Relaxed crystal structures

ZrNb5C6 (C2/m), relaxed in LDA:
{"group": "C2/m", "cell": {"a": 5.461, "b": 9.459, "c": 5.462, "beta": 109.47}, "sites": [["Zr", "2a", 0, 0, 0], ["Nb", "2d", 0, 0.5, 0.5], ["Nb", "4g", 0, 0.3333, 0], ["Nb", "4h", 0, 0.166, 0.5], ["C", "4i", 0.2541, 0, 0.7486], ["C", "8j", 0.2463, 0.3311, 0.7455]]}
